Relaxed surfaces of CaV4O9 (P4/n)

Miller indices refer to the conventional cell with roughly a = 8.3 Å, c = 5.0 Å. A slab's termination, or an adsorbate's site, needn't be the most stable one. Unless it was free, the lattice is the bulk crystal's, which may come from another functional.

A (001) slab (8 Ca, 72 O and 32 V atoms), relaxed in r2SCAN:
112
Lattice="8.2959 0 0 0 8.2959 0 0 0 36.6751" pbc="T T F"
Ca 6.222 6.222 7.974
O 5.554 0.004 8.611
O 6.889 4.144 8.611
O 4.144 5.555 8.61
O 0.003 6.889 8.61
V 5.448 0.314 10.216
V 6.996 3.834 10.216
V 3.834 5.448 10.216
V 0.314 6.996 10.216
O 1.161 0.313 10.741
O 3.835 1.161 10.741
O 0.313 2.987 10.741
O 2.987 3.835 10.741
O 6.222 2.074 10.816
O 2.074 6.222 10.816
O 5.351 4.509 10.996
O 7.935 5.351 10.996
O 4.509 7.093 10.996
O 7.093 7.935 10.996
V 8.007 1.324 11.496
V 4.437 2.824 11.496
V 1.324 4.437 11.496
V 2.824 8.007 11.496
Ca 6.222 6.222 12.542
O 8.29 1.464 13.074
O 4.154 2.684 13.074
O 1.464 4.154 13.074
O 2.684 8.29 13.074
O 6.827 4.15 13.617
O 4.15 5.617 13.617
O 8.294 6.827 13.617
O 5.617 8.294 13.617
Ca 2.074 2.074 14.149
V 5.467 0.306 15.19
V 6.977 3.842 15.19
V 3.842 5.467 15.19
V 0.306 6.977 15.19
O 1.185 0.361 15.671
O 3.787 1.185 15.672
O 0.361 2.963 15.672
O 2.963 3.787 15.671
O 6.222 2.074 15.836
O 2.074 6.222 15.836
O 5.335 4.51 16.005
O 7.934 5.334 16.005
O 4.51 7.109 16.005
O 7.109 7.934 16.005
V 7.99 1.32 16.484
V 4.454 2.828 16.484
V 1.32 4.454 16.484
V 2.828 7.99 16.484
Ca 6.222 6.222 17.523
O 2.678 -0.001 18.056
O -0.001 1.47 18.056
O 4.149 2.678 18.056
O 1.47 4.149 18.056
O 5.618 0.001 18.619
O 6.826 4.147 18.619
O 4.147 5.618 18.619
O 0.001 6.826 18.619
Ca 2.074 2.074 19.152
V 5.468 0.306 20.191
V 6.976 3.842 20.191
V 3.842 5.468 20.191
V 0.306 6.976 20.191
O 1.186 0.362 20.67
O 3.786 1.187 20.67
O 0.362 2.961 20.67
O 2.961 3.786 20.67
O 6.222 2.074 20.839
O 2.074 6.222 20.839
O 5.333 4.509 21.004
O 7.935 5.333 21.004
O 4.509 7.111 21.004
O 7.111 7.935 21.004
V 7.99 1.319 21.485
V 4.454 2.829 21.485
V 1.319 4.454 21.485
V 2.829 7.99 21.485
Ca 6.222 6.222 22.526
O 2.679 0.002 23.058
O 0.002 1.469 23.058
O 4.146 2.679 23.058
O 1.469 4.146 23.058
O 5.612 0.006 23.601
O 6.832 4.142 23.601
O 4.142 5.612 23.601
O 0.006 6.832 23.601
Ca 2.074 2.074 24.133
V 5.472 0.289 25.179
V 6.972 3.859 25.179
V 3.859 5.472 25.179
V 0.289 6.972 25.179
O 1.203 0.361 25.679
O 3.787 1.203 25.68
O 0.361 2.945 25.68
O 2.945 3.787 25.679
O 6.222 2.074 25.859
O 5.309 4.461 25.934
O 7.983 5.309 25.934
O 2.074 6.222 25.859
O 4.46 7.135 25.934
O 7.135 7.983 25.934
V 7.982 1.3 26.459
V 4.462 2.848 26.459
V 1.3 4.462 26.46
V 2.848 7.982 26.46
O 8.292 1.407 28.064
O 4.151 2.741 28.064
O 1.407 4.151 28.065
O 2.741 8.292 28.065
Ca 2.074 2.074 28.701
